Relaxed structures from a DFT study of interstitial Zn in HfZrO4 (P-1)

They can include metastable forms and reference structures, such as a clean host or a free molecule. Learned potentials proposed many of the starting structures, and made any amorphous part.

A periodic cell (Hf12O48ZnZr12, charge +2), relaxed in r2SCAN:
73
Lattice="-6.0065 5.1987 -5.2178 -6.0416 -5.2094 -5.2139 -3.3502 0.0228 10.493" pbc="T T T"
O -8.555 -0.876 -7.067
Zr -10.303 0.153 -6.73
Hf -7.42 -2.398 -6.367
O -9.025 1.752 -6.104
Hf -7.151 2.858 -6.105
O -10.924 -1.3 -5.326
O -6.356 -3.952 -5.176
O -11.363 1.264 -5.131
O -6.221 1.276 -5.093
O -8.117 -1.765 -4.444
O -8.076 3.462 -4.384
Hf -9.841 -2.832 -4.131
Hf -9.837 2.398 -4.146
Zr -12.044 -0.229 -3.698
Zr -6.956 -0.227 -3.707
O -8.663 0.878 -3.46
O -5.348 -1.389 -2.764
O -10.461 -1.366 -2.727
O -5.303 3.819 -2.694
O -5.853 -3.86 -2.532
O -5.8 1.326 -2.496
O -10.964 1.368 -2.505
O -2.488 -0.996 -1.835
O -7.643 -0.865 -1.798
O -12.743 -0.84 -1.753
O -7.613 4.333 -1.76
Zr -14.474 0.239 -1.517
Zr -9.382 0.224 -1.524
Zr -4.242 0.188 -1.529
Hf -6.481 -2.389 -1.097
Hf -6.455 2.784 -1.08
O -8.191 -3.456 -0.81
O -3.067 1.714 -0.842
O -8.202 1.752 -0.806
O -10.023 -1.283 -0.123
O -4.891 -1.291 -0.128
O -10.535 1.281 0.128
O -5.376 1.263 0.112
O -12.308 -1.794 0.844
O -7.204 -1.742 0.809
O -7.188 3.441 0.828
Hf -8.92 -2.803 1.079
Hf -8.914 2.414 1.083
Zr -11.136 -0.286 1.481
Zr -6.035 -0.209 1.522
Zr -0.889 -0.202 1.567
O -12.971 0.838 1.735
O -7.771 -4.331 1.786
O -7.813 0.86 1.807
O -2.63 0.87 1.793
Zn -12.004 2.363 2.447
O -4.453 -1.356 2.494
O -9.584 -1.336 2.495
O -9.509 3.878 2.558
O -10.089 -3.833 2.718
O -10.168 1.445 2.738
O -4.946 1.353 2.721
O -6.748 -0.841 3.479
Zr -8.464 0.232 3.711
Zr -3.347 0.224 3.702
Hf -5.584 -2.396 4.126
Hf -5.562 2.81 4.116
O -7.351 -3.395 4.402
O -7.311 1.778 4.428
O -9.185 -1.26 5.101
O -4.039 -1.272 5.139
O -9.025 3.994 5.234
O -4.462 1.294 5.324
O -6.36 -1.763 6.08
Hf -8.255 -2.784 6.22
Hf -7.976 2.377 6.391
Zr -5.065 -0.149 6.756
O -6.832 0.848 7.047

A periodic cell (Hf12O48ZnZr12), relaxed in r2SCAN:
73
Lattice="-6.0065 5.1987 -5.2178 -6.0416 -5.2094 -5.2139 -3.3502 0.0228 10.493" pbc="T T T"
O -8.554 -0.899 -7.045
Zr -10.274 0.193 -6.732
Hf -7.419 -2.413 -6.334
Hf -7.374 2.794 -6.338
O -9.136 1.76 -6.065
O -10.919 -1.291 -5.328
O -6.486 1.343 -5.189
O -6.278 -4.005 -5.094
O -11.408 1.271 -5.096
O -8.14 -1.729 -4.414
O -8.151 3.488 -4.436
Hf -9.826 -2.815 -4.082
Hf -9.832 2.383 -4.135
Zr -6.896 -0.203 -3.755
Zr -12.054 -0.219 -3.695
O -8.644 0.896 -3.424
O -5.249 -1.37 -2.769
O -10.457 -1.348 -2.707
O -5.343 3.811 -2.739
O -5.855 -3.858 -2.489
O -5.766 1.321 -2.493
O -10.951 1.372 -2.485
O -7.596 -0.869 -1.809
O -12.707 -0.8 -1.753
O -2.481 -0.848 -1.808
O -7.63 4.309 -1.765
Zr -9.351 0.221 -1.523
Zr -14.445 0.212 -1.432
Zr -4.213 0.237 -1.445
Hf -6.468 -2.382 -1.076
Hf -6.437 2.802 -1.08
O -8.182 -3.445 -0.784
O -8.158 1.728 -0.79
O -3.033 1.696 -0.71
O -10.01 -1.266 -0.1
O -4.908 -1.267 -0.1
O -10.498 1.288 0.108
O -5.369 1.286 0.15
O -12.369 -1.722 0.81
O -7.202 -1.735 0.831
O -7.188 3.454 0.831
Hf -8.914 -2.784 1.112
Hf -8.905 2.368 1.099
Zr -0.92 -0.27 1.517
Zr -11.162 -0.224 1.515
Zr -6.032 -0.205 1.566
O -7.776 -4.331 1.815
O -12.917 0.841 1.822
O -7.769 0.86 1.811
O -2.62 0.884 1.845
O -9.607 -1.344 2.495
O -4.446 -1.347 2.529
O -9.472 3.849 2.559
O -10.124 1.394 2.694
O -9.997 -3.844 2.805
O -4.933 1.36 2.77
O -6.757 -0.862 3.493
Zr -8.555 0.242 3.735
Zr -3.332 0.235 3.737
Hf -5.551 -2.378 4.157
Hf -5.569 2.841 4.153
O -7.358 1.91 4.315
O -7.274 -3.449 4.484
O -9.248 -1.42 5.088
O -3.99 -1.269 5.161
O -9.139 3.924 5.156
O -4.452 1.298 5.378
Zn -7.518 -0.206 6.024
O -6.31 -1.701 6.117
Hf -8.062 2.367 6.259
Hf -8.109 -2.924 6.359
Zr -4.924 -0.17 6.87
O -6.604 1.081 7.23

A periodic cell (Hf12O48ZnZr12, charge +1, atomic moments summing to 0.8 μB), relaxed in r2SCAN:
73
Lattice="-6.0065 5.1987 -5.2178 -6.0416 -5.2094 -5.2139 -3.3502 0.0228 10.493" pbc="T T T"
O -8.531 -0.889 -7.022
Zr -10.263 0.195 -6.714
Hf -7.389 -2.401 -6.313
Hf -7.37 2.797 -6.316
O -9.107 1.749 -6.043
O -10.919 -1.292 -5.323
O -6.385 1.316 -5.152
O -6.279 -3.975 -5.096
O -11.403 1.273 -5.093
O -8.125 -1.743 -4.411
O -8.133 3.473 -4.423
Hf -9.84 -2.813 -4.099
Hf -9.841 2.389 -4.131
Zr -12.055 -0.223 -3.691
Zr -6.968 -0.206 -3.72
O -8.666 0.885 -3.419
O -5.252 -1.33 -2.807
O -10.457 -1.352 -2.705
O -5.336 3.843 -2.73
O -5.847 -3.844 -2.482
O -5.768 1.34 -2.512
O -10.961 1.365 -2.48
O -7.606 -0.865 -1.797
O -2.475 -0.851 -1.809
O -12.731 -0.84 -1.756
O -7.631 4.319 -1.774
Zr -9.375 0.219 -1.502
Zr -4.216 0.234 -1.459
Zr -14.449 0.218 -1.443
Hf -6.474 -2.386 -1.069
Hf -6.447 2.809 -1.081
O -8.184 -3.446 -0.783
O -8.166 1.734 -0.802
O -3.034 1.723 -0.765
O -10.022 -1.273 -0.089
O -4.903 -1.27 -0.112
O -10.501 1.283 0.113
O -5.364 1.281 0.136
O -12.37 -1.715 0.829
O -7.202 -1.734 0.832
O -7.193 3.461 0.816
Hf -8.914 -2.789 1.112
Hf -8.91 2.384 1.082
Zr -11.161 -0.223 1.529
Zr -0.934 -0.246 1.521
Zr -6.023 -0.206 1.556
O -7.779 -4.329 1.824
O -12.908 0.836 1.842
O -7.758 0.88 1.798
O -2.631 0.887 1.827
O -9.593 -1.345 2.508
O -4.449 -1.347 2.524
O -9.476 3.848 2.559
O -10.117 1.402 2.703
O -10.03 -3.841 2.797
O -4.937 1.361 2.762
O -6.762 -0.863 3.489
Zr -3.338 0.238 3.733
Zr -8.553 0.259 3.66
Hf -5.558 -2.385 4.149
Hf -5.565 2.828 4.162
O -7.325 1.833 4.397
O -7.279 -3.458 4.489
O -9.184 -1.339 5.125
O -3.994 -1.27 5.156
O -9.134 3.935 5.163
O -4.452 1.291 5.379
Zn -7.517 -0.281 5.947
O -6.295 -1.736 6.115
Hf -8.068 2.449 6.303
Hf -8.095 -2.94 6.377
Zr -4.92 -0.183 6.859
O -6.704 1.005 7.13

A periodic cell (Hf12O48ZnZr12, charge +2), relaxed in r2SCAN:
73
Lattice="-6.0065 5.1987 -5.2178 -6.0416 -5.2094 -5.2139 -3.3502 0.0228 10.493" pbc="T T T"
O -8.492 -0.799 -6.964
Zr -10.275 0.223 -6.698
Hf -7.407 -2.359 -6.267
Hf -7.372 2.826 -6.284
O -9.083 1.787 -6.05
O -10.93 -1.252 -5.29
O -6.329 -3.891 -5.149
O -11.39 1.292 -5.077
O -6.26 1.316 -5.081
O -8.129 -1.734 -4.378
O -8.057 3.461 -4.405
Hf -9.859 -2.8 -4.103
Hf -4.781 -2.748 -4.126
Hf -4.719 2.335 -4.07
Hf -9.825 2.417 -4.114
Zr -12.046 -0.189 -3.652
Zr -6.951 -0.197 -3.669
O -8.674 0.894 -3.409
O -10.503 -1.345 -2.67
O -5.353 -1.336 -2.692
O -5.297 3.864 -2.707
O -5.827 -3.829 -2.5
O -10.975 1.365 -2.456
O -5.84 1.372 -2.463
O -7.653 -0.847 -1.76
O -2.481 -0.824 -1.78
O -7.616 4.355 -1.767
O -12.823 -0.831 -1.678
Zr -9.37 0.247 -1.479
Zr -4.247 0.226 -1.477
Hf -6.48 -2.368 -1.066
Hf -6.454 2.838 -1.051
O -8.213 -3.431 -0.811
O -8.185 1.777 -0.77
O -3.088 1.797 -0.814
O -4.898 -1.264 -0.087
O -10.035 -1.254 -0.05
O -5.383 1.297 0.143
O -10.498 1.284 0.178
Zn -13.228 -0.225 0.255
O -7.227 -1.721 0.823
O -7.203 3.498 0.858
O -12.288 -1.759 0.951
Hf -8.957 -2.765 1.057
Hf -8.904 2.421 1.112
Zr -6.035 -0.208 1.544
Zr -0.924 -0.18 1.544
Zr -10.954 -0.167 1.696
O -7.812 -4.291 1.788
O -12.882 0.874 1.816
O -7.769 0.89 1.849
O -2.654 0.877 1.789
O -4.447 -1.349 2.521
O -9.598 3.887 2.508
O -9.506 -1.344 2.592
O -10.202 -3.751 2.678
O -4.947 1.372 2.746
O -10.035 1.398 2.808
Zr -8.73 -4.892 3.525
O -6.743 -0.873 3.488
Zr -3.36 0.223 3.719
Zr -8.426 0.261 3.797
Hf -5.592 -2.396 4.172
Hf -5.534 2.797 4.155
O -7.332 -3.547 4.481
O -7.271 1.786 4.504
O -4.044 -1.276 5.13
O -9.148 -1.234 5.197
O -9.029 4.04 5.176
O -4.493 1.289 5.328
O -6.375 -1.753 6.066
Zr -5.213 -0.213 6.722
O -6.926 0.85 7.052

A periodic cell (Hf12O48ZnZr12, charge +1, atomic moments summing to 0.8 μB), relaxed in r2SCAN:
73
Lattice="-6.0065 5.1987 -5.2178 -6.0416 -5.2094 -5.2139 -3.3502 0.0228 10.493" pbc="T T T"
O -8.508 -0.907 -7.039
Zr -10.216 0.211 -6.744
Hf -7.346 -2.423 -6.328
Hf -7.317 2.785 -6.31
O -9.028 1.707 -6.027
O -10.909 -1.269 -5.342
O -6.269 -3.946 -5.111
O -6.248 1.242 -5.119
O -11.37 1.255 -5.114
O -8.101 -1.758 -4.439
O -8.042 3.412 -4.393
Hf -9.795 -2.834 -4.13
Hf -9.784 2.373 -4.13
Zr -6.924 -0.25 -3.746
Zr -12.101 -0.24 -3.725
O -8.681 0.814 -3.428
O -10.509 -1.377 -2.742
O -5.373 -1.369 -2.701
O -5.295 3.819 -2.741
O -5.814 -3.871 -2.495
O -11.033 1.346 -2.511
O -5.88 1.313 -2.443
O -7.776 -0.986 -1.841
O -12.759 -0.886 -1.769
O -2.481 -0.899 -1.793
O -7.585 4.355 -1.782
Zr -9.582 0.179 -1.603
Zr -14.49 0.209 -1.469
Zr -4.194 0.185 -1.504
Hf -6.398 2.91 -1.115
Hf -6.422 -2.455 -1.035
O -8.206 1.731 -0.853
O -8.165 -3.492 -0.776
O -3.026 1.724 -0.816
Zn -7.073 0.232 -0.518
O -10.042 -1.291 -0.108
O -4.766 -1.339 -0.065
O -10.504 1.264 0.114
O -5.318 1.332 0.135
O -12.353 -1.77 0.842
O -7.217 3.443 0.782
O -7.178 -1.821 0.866
Hf -8.93 -2.827 1.111
Hf -8.944 2.388 1.121
Zr -11.16 -0.242 1.541
Zr -0.884 -0.226 1.495
Zr -5.907 -0.262 1.646
O -7.807 -4.373 1.809
O -7.734 0.849 1.765
O -2.623 0.849 1.796
O -12.876 0.869 1.825
O -9.558 -1.365 2.514
O -9.544 3.829 2.538
O -4.363 -1.418 2.58
O -10.044 1.344 2.743
O -10.079 -3.86 2.767
O -4.896 1.339 2.769
O -6.733 -0.887 3.481
Zr -8.476 0.201 3.716
Zr -3.319 0.215 3.752
Hf -5.581 -2.394 4.198
Hf -5.582 2.786 4.164
O -7.293 1.727 4.434
O -7.303 -3.466 4.457
O -9.129 -1.28 5.143
O -9.1 3.923 5.147
O -3.993 -1.286 5.165
O -4.467 1.271 5.364
O -6.326 -1.745 6.083
Hf -8.028 2.378 6.339
Hf -8.05 -2.813 6.354
Zr -5.123 -0.22 6.778
O -6.888 0.858 7.064

A periodic cell (Hf12O48ZnZr12, charge +1, atomic moments summing to 0.8 μB), relaxed in r2SCAN:
73
Lattice="-6.0065 5.1987 -5.2178 -6.0416 -5.2094 -5.2139 -3.3502 0.0228 10.493" pbc="T T T"
O -8.553 -0.852 -7.043
Zr -10.27 0.241 -6.757
Hf -7.379 -2.369 -6.346
Hf -7.344 2.826 -6.331
O -9.103 1.765 -6.035
O -10.918 -1.271 -5.359
O -6.271 -3.906 -5.145
O -6.277 1.296 -5.137
O -11.471 1.318 -5.045
O -8.117 -1.718 -4.461
O -8.085 3.494 -4.438
Hf -9.807 -2.828 -4.155
Hf -9.78 2.436 -4.139
Zr -12.017 -0.344 -3.732
Zr -6.929 -0.198 -3.749
O -8.656 0.903 -3.44
O -5.346 -1.338 -2.764
O -10.469 -1.371 -2.743
O -5.308 3.86 -2.75
O -5.847 -3.819 -2.507
O -10.932 1.331 -2.469
O -5.838 1.366 -2.518
O -7.662 -0.863 -1.853
O -12.8 -0.853 -1.819
O -2.526 -0.871 -1.814
O -7.587 4.364 -1.782
Zr -14.531 0.242 -1.483
Zr -9.353 0.247 -1.512
Zr -4.251 0.235 -1.536
Hf -6.501 -2.347 -1.151
Hf -6.455 2.814 -1.117
O -8.23 -3.409 -0.809
O -3.036 1.744 -0.836
O -8.183 1.762 -0.799
O -10.1 -1.251 -0.139
O -4.953 -1.27 -0.115
O -10.492 1.313 0.144
O -5.353 1.295 0.098
O -7.405 -1.592 0.704
O -12.365 -1.718 0.82
O -7.194 3.439 0.804
Hf -9.148 -2.761 1.011
Hf -8.932 2.4 1.122
Zr -11.199 -0.174 1.532
Zr -0.879 -0.196 1.503
Zr -5.99 -0.167 1.569
O -7.82 -4.3 1.742
O -12.921 0.909 1.807
O -7.753 0.905 1.816
O -2.598 0.909 1.788
Zn -6.563 -2.861 1.903
O -9.608 -1.326 2.492
O -9.553 3.88 2.54
O -4.304 -1.298 2.55
O -10.101 -3.82 2.723
O -10.084 1.393 2.744
O -4.929 1.379 2.706
O -6.703 -0.766 3.51
Zr -3.333 0.242 3.704
Zr -8.489 0.258 3.716
Hf -5.618 2.836 4.109
Hf -5.519 -2.322 4.227
O -7.29 -3.415 4.385
O -7.33 1.801 4.423
O -9.142 -1.246 5.112
O -9.125 3.968 5.134
O -3.971 -1.22 5.178
O -4.557 1.301 5.311
O -6.333 -1.717 6.064
Hf -8.069 -2.766 6.312
Hf -8.043 2.422 6.333
Zr -5.153 -0.195 6.784
O -6.881 0.908 7.039

A periodic cell (Hf12O48ZnZr12), relaxed in r2SCAN:
73
Lattice="-6.0065 5.1987 -5.2178 -6.0416 -5.2094 -5.2139 -3.3502 0.0228 10.493" pbc="T T T"
O -8.541 -0.875 -7.062
Zr -10.275 0.218 -6.737
Hf -7.403 -2.407 -6.36
O -9.042 1.747 -6.072
O -10.916 -1.262 -5.321
O -6.34 -3.938 -5.154
O -11.371 1.283 -5.123
O -6.218 1.285 -5.091
O -8.105 -1.747 -4.414
O -8.065 3.428 -4.403
Hf -9.805 2.401 -4.161
Hf -9.822 -2.811 -4.124
Zr -12.026 -0.222 -3.679
Zr -6.937 -0.194 -3.718
O -8.662 0.875 -3.433
O -5.347 -1.351 -2.759
O -10.432 -1.357 -2.712
O -5.293 3.857 -2.707
O -5.842 -3.849 -2.532
O -10.939 1.374 -2.487
O -5.835 1.372 -2.494
O -7.638 -0.853 -1.795
O -7.623 4.322 -1.793
O -12.687 -0.842 -1.732
O -2.402 -0.694 -1.639
Zr -14.469 0.215 -1.468
Zr -9.362 0.235 -1.501
Zr -4.219 0.242 -1.519
Hf -6.471 -2.379 -1.105
Hf -6.454 2.821 -1.067
O -8.17 -3.477 -0.821
O -8.2 1.757 -0.78
O -3.095 1.818 -0.828
O -9.999 -1.284 -0.102
O -4.883 -1.278 -0.144
O -5.362 1.295 0.108
O -10.559 1.282 0.182
O -7.211 -1.735 0.769
O -7.189 3.486 0.818
O -12.315 -1.769 0.856
Hf -8.907 -2.853 1.091
Hf -8.918 2.424 1.145
Zr -11.09 -0.337 1.534
Zr -6.026 -0.21 1.474
Zr -0.903 -0.241 1.514
O -7.717 -4.304 1.823
O -12.893 0.931 1.776
O -7.719 0.902 1.804
O -2.629 0.868 1.778
Zn -11.666 2.411 1.888
O -9.557 -1.403 2.502
O -4.424 -1.341 2.472
O -9.299 3.906 2.608
O -10.052 -3.847 2.744
O -4.926 1.358 2.732
O -9.942 1.233 2.814
O -6.752 -0.906 3.325
Zr -3.353 0.218 3.714
Zr -8.409 0.223 3.757
Hf -5.596 -2.35 4.081
Hf -5.534 2.805 4.15
Hf -10.622 2.855 4.182
O -7.31 -3.428 4.435
O -7.25 1.746 4.463
O -9.221 -1.262 5.1
O -4.045 -1.298 5.12
O -9.061 3.964 5.209
O -4.433 1.264 5.349
O -6.589 -1.525 5.854
Hf -8.235 -2.759 6.238
Hf -8.019 2.396 6.375
Zr -5.097 -0.245 6.86
O -6.847 0.899 7.087

A periodic cell (Hf24O96ZnZr24, charge +2), relaxed in r2SCAN:
145
Lattice="4.2063 -10.4216 -5.2528 -4.2767 -10.3946 5.2606 -6.9153 -0.0147 -10.4522" pbc="T T T"
Zr -3.642 -10.681 -14.174
O -2.53 -9.09 -13
O -4.34 -11.316 -12.257
O -4.31 -6.1 -12.263
Zr -0.972 -10.27 -11.987
Hf -3.174 -12.828 -11.552
Hf -3.157 -7.621 -11.565
O -4.878 -13.9 -11.255
O -4.864 -8.697 -11.268
O -6.778 -16.919 -10.572
O -6.718 -11.715 -10.561
O -1.597 -11.714 -10.585
O -6.697 -6.501 -10.56
O -6.687 -1.306 -10.559
O -2.026 -9.161 -10.376
O -3.885 -6.976 -9.66
O -3.963 -17.41 -9.612
O -3.907 -12.178 -9.646
Hf -5.86 -18.444 -9.468
Hf -5.626 -13.25 -9.363
Hf -5.616 -8.036 -9.368
Hf -0.494 -8.027 -9.393
Hf -5.611 -2.848 -9.371
Zr -2.705 -5.448 -8.954
Zr -7.899 -15.841 -8.923
Zr -2.674 -15.778 -8.939
Zr -7.829 -10.66 -8.923
Zr -2.726 -10.65 -8.939
Zr -7.822 -5.434 -8.913
O -4.439 -14.773 -8.653
O -4.452 -9.553 -8.655
O 0.684 -9.539 -8.708
O -4.437 -4.357 -8.665
O -6.291 -17.006 -7.967
O -1.136 -11.782 -7.97
O -1.113 -6.577 -7.982
O -6.26 -11.795 -7.946
O -6.247 -6.584 -7.935
O -6.231 -1.374 -7.944
O -1.625 -9.06 -7.751
O -6.753 -14.292 -7.717
O -1.64 -14.273 -7.738
O -6.758 -9.071 -7.707
O -6.736 -3.863 -7.714
O -3.444 -16.613 -7.048
O -8.561 -11.302 -6.994
O -3.44 -11.295 -7.019
O 1.692 -11.292 -7.048
O -8.545 -6.085 -6.97
O -3.42 -6.092 -7.026
Zr -0.051 -10.203 -6.769
Zr -5.187 -15.416 -6.742
Zr -5.165 -10.199 -6.738
Zr -5.144 -4.996 -6.746
Hf -7.406 -12.834 -6.314
Hf -2.268 -12.805 -6.309
Hf -7.395 -7.625 -6.314
Hf -2.251 -7.604 -6.324
O -3.97 -19.066 -6.092
Hf -2.087 -17.949 -6.09
O 1.118 -8.668 -6.072
O -9.128 -13.89 -6.011
O -3.967 -13.929 -6.025
O -9.16 -8.654 -6.034
O -3.988 -8.666 -6.024
O -3.955 -3.47 -6.036
O -0.69 -6.488 -5.351
O -5.841 -16.913 -5.343
O -0.62 -16.833 -5.255
O -5.83 -11.721 -5.338
O -0.704 -11.688 -5.345
O -5.853 -6.488 -5.3
O -6.305 -14.357 -5.109
O -1.179 -14.322 -5.116
O -6.318 -9.149 -5.081
O -1.186 -9.139 -5.12
O -6.263 -3.921 -5.103
O -1.151 -3.924 -5.123
O -3.012 -17.333 -4.377
O -8.153 -12.186 -4.404
O 2.109 -12.171 -4.435
O -3.033 -12.148 -4.42
O 2.13 -6.982 -4.437
O -3.005 -6.941 -4.417
O -2.991 -1.731 -4.434
Hf -4.733 -13.249 -4.135
Hf 0.389 -13.222 -4.144
Hf -4.706 -8 -4.136
Hf 0.395 -8.032 -4.149
Hf -4.69 -2.807 -4.136
Zr -6.941 -10.729 -3.734
Zr -1.835 -10.632 -3.711
Zr -1.795 -5.427 -3.709
Zr -1.814 -15.78 -3.647
O -8.754 -9.574 -3.477
O 1.552 -14.755 -3.438
O -3.566 -14.731 -3.406
O 1.554 -9.555 -3.449
O -3.607 -9.542 -3.407
O -3.526 -4.316 -3.421
Zn -7.798 -8.05 -2.78
O -0.258 -16.978 -2.695
O -5.377 -11.757 -2.72
O -0.265 -11.768 -2.729
O -0.221 -6.571 -2.735
O -5.308 -6.534 -2.663
O -0.757 -19.47 -2.501
O -0.742 -14.254 -2.487
O -5.884 -14.248 -2.486
O -0.747 -9.056 -2.498
O -5.968 -8.969 -2.48
O -0.712 -3.851 -2.502
O -2.571 -16.461 -1.766
O -7.695 -11.28 -1.796
O -2.555 -11.267 -1.768
O -2.506 -6.064 -1.773
Zr -4.313 -15.378 -1.493
Zr 0.846 -15.395 -1.518
Zr -4.256 -10.188 -1.495
Zr 0.843 -10.192 -1.521
Zr 0.863 -4.994 -1.521
Zr -4.214 -4.949 -1.504
Hf -1.45 -18.008 -1.112
Hf -6.516 -12.791 -1.063
Hf -1.382 -12.798 -1.066
Hf -1.353 -7.595 -1.079
Hf -1.336 -2.39 -1.088
O -3.107 -13.861 -0.792
O -3.099 -8.639 -0.787
O -3.06 -3.437 -0.794
O -4.949 -11.665 -0.094
O -0.388 -19.574 0.083
O -0.285 -14.344 0.12
O -0.269 -9.139 0.117
O -0.259 -3.931 0.117
O -5.368 -9.101 0.167
O -2.125 -12.154 0.827
O -2.069 -6.965 0.854
Hf -3.853 -13.216 1.106
Hf -3.765 -8.018 1.171
Zr -6.073 -10.623 1.56
O -2.694 -14.736 1.81
O -2.65 -9.56 1.814
O -4.484 -11.759 2.525
Zr -3.389 -10.213 3.721

A periodic cell (Hf24O96ZnZr24), relaxed in r2SCAN:
145
Lattice="4.2063 -10.4216 -5.2528 -4.2767 -10.3946 5.2606 -6.9153 -0.0147 -10.4522" pbc="T T T"
Zr -3.634 -10.688 -14.18
O -2.52 -9.083 -12.978
O -4.272 -6.096 -12.292
O -4.304 -11.251 -12.247
Zr -0.931 -10.23 -11.978
Hf -3.178 -12.807 -11.56
Hf -3.147 -7.611 -11.562
O -4.962 -13.74 -11.39
O -4.868 -8.669 -11.268
O -6.747 -11.69 -10.569
O -1.585 -11.713 -10.576
O -6.696 -6.499 -10.555
O -6.677 -1.327 -10.571
O -2.064 -9.154 -10.358
Zn -5.127 -15.857 -9.687
O -3.931 -12.157 -9.68
O -3.894 -6.96 -9.661
O -3.924 -17.352 -9.6
Hf -5.709 -18.573 -9.357
Hf -5.667 -13.273 -9.449
Hf -0.495 -8.054 -9.38
Hf -5.618 -8.031 -9.363
Hf -5.596 -2.84 -9.368
Zr -7.846 -15.826 -8.976
Zr -2.735 -10.666 -8.952
Zr -7.853 -10.659 -8.928
Zr -7.846 -5.433 -8.905
Zr -2.705 -5.449 -8.937
Zr -2.529 -15.828 -8.838
O -4.456 -9.551 -8.66
O 0.679 -9.561 -8.676
O -4.432 -4.351 -8.65
O -4.208 -14.586 -8.48
O -6.197 -16.987 -7.992
O -6.285 -11.801 -7.958
O -1.146 -11.794 -7.968
O -1.13 -6.588 -7.969
O -6.233 -1.38 -7.951
O -6.253 -6.581 -7.93
O -6.708 -14.297 -7.715
O -1.563 -14.284 -7.695
O -6.758 -9.064 -7.708
O -1.63 -9.079 -7.735
O -6.737 -3.867 -7.703
O -3.41 -16.506 -7
O -8.576 -11.317 -7.006
O -3.452 -11.318 -7.03
O 1.69 -11.311 -7.038
O -8.567 -6.09 -6.967
O -3.43 -6.103 -7.02
Zr -0.051 -10.217 -6.759
Zr -5.145 -15.381 -6.668
Zr -5.178 -10.214 -6.748
Zr -5.154 -4.993 -6.731
Hf -2.286 -18.037 -6.289
Hf -7.393 -12.821 -6.31
Hf -2.272 -12.81 -6.305
Hf -7.376 -7.608 -6.299
Hf -2.256 -7.617 -6.317
O -4.014 -19.104 -6.019
O -9.103 -13.902 -6.003
O -9.086 -8.706 -5.973
O -3.98 -8.695 -6.031
O 1.123 -8.707 -6.045
O -3.954 -3.479 -6.026
O -3.96 -13.903 -5.949
O -0.707 -11.709 -5.35
O -5.848 -16.901 -5.326
O -0.72 -16.906 -5.334
O -5.83 -11.706 -5.33
O -5.806 -6.499 -5.297
O -0.693 -6.5 -5.35
O -6.302 -14.341 -5.083
O -1.175 -14.347 -5.12
O -6.302 -9.143 -5.095
O -1.182 -9.145 -5.117
O -6.264 -3.937 -5.082
O -1.163 -3.94 -5.107
O 2.101 -6.954 -4.451
O -3.052 -17.376 -4.405
O -8.146 -12.165 -4.4
O 2.11 -12.177 -4.428
O -3.019 -12.15 -4.408
O -3.003 -6.962 -4.417
O -2.985 -1.752 -4.413
Hf -4.74 -13.225 -4.097
Hf 0.379 -13.239 -4.136
Hf -4.711 -8.051 -4.134
Hf 0.406 -8.029 -4.146
Hf -4.684 -2.816 -4.127
Zr -1.86 -15.839 -3.716
Zr -6.953 -10.651 -3.686
Zr -1.826 -10.629 -3.707
Zr -1.798 -5.443 -3.707
O 1.545 -14.756 -3.453
O -3.599 -14.756 -3.416
O -8.692 -9.57 -3.393
O -3.564 -9.542 -3.423
O 1.565 -9.548 -3.446
O -3.534 -4.356 -3.424
O -0.296 -16.979 -2.752
O -5.378 -11.765 -2.701
O -0.241 -11.755 -2.736
O -5.28 -6.591 -2.674
O -0.21 -6.571 -2.727
O -0.766 -19.482 -2.499
O -5.895 -14.259 -2.467
O -0.806 -14.232 -2.547
O -5.874 -9.057 -2.477
O -0.732 -9.053 -2.49
O -0.706 -3.859 -2.492
O -2.589 -16.484 -1.791
O -7.684 -11.294 -1.761
O -2.569 -11.245 -1.799
O -2.497 -6.078 -1.773
Zr -4.308 -15.389 -1.491
Zr 0.754 -15.387 -1.537
Zr -4.284 -10.177 -1.493
Zr 0.856 -10.186 -1.518
Zr -4.203 -4.988 -1.454
Zr 0.89 -4.995 -1.535
Hf -1.459 -18.028 -1.118
Hf -6.51 -12.798 -1.053
Hf -1.416 -12.78 -1.113
Hf -1.347 -7.599 -1.069
Hf -1.33 -2.399 -1.082
O -3.169 -13.826 -0.825
O -3.084 -8.655 -0.788
O -3.049 -3.461 -0.784
O 0.071 -17.054 -0.171
O -4.96 -11.673 -0.085
O -0.521 -14.25 0.042
O -0.327 -19.611 0.112
O -5.406 -9.124 0.149
O -0.266 -9.126 0.125
O -0.244 -3.938 0.121
O -2.175 -12.102 0.797
O -2.108 -6.944 0.833
Hf -3.852 -13.22 1.104
Hf -3.83 -8.014 1.115
Zr -6.067 -10.626 1.559
O -2.675 -14.715 1.812
O -2.655 -9.516 1.832
O -4.485 -11.761 2.528
Zr -3.383 -10.199 3.725
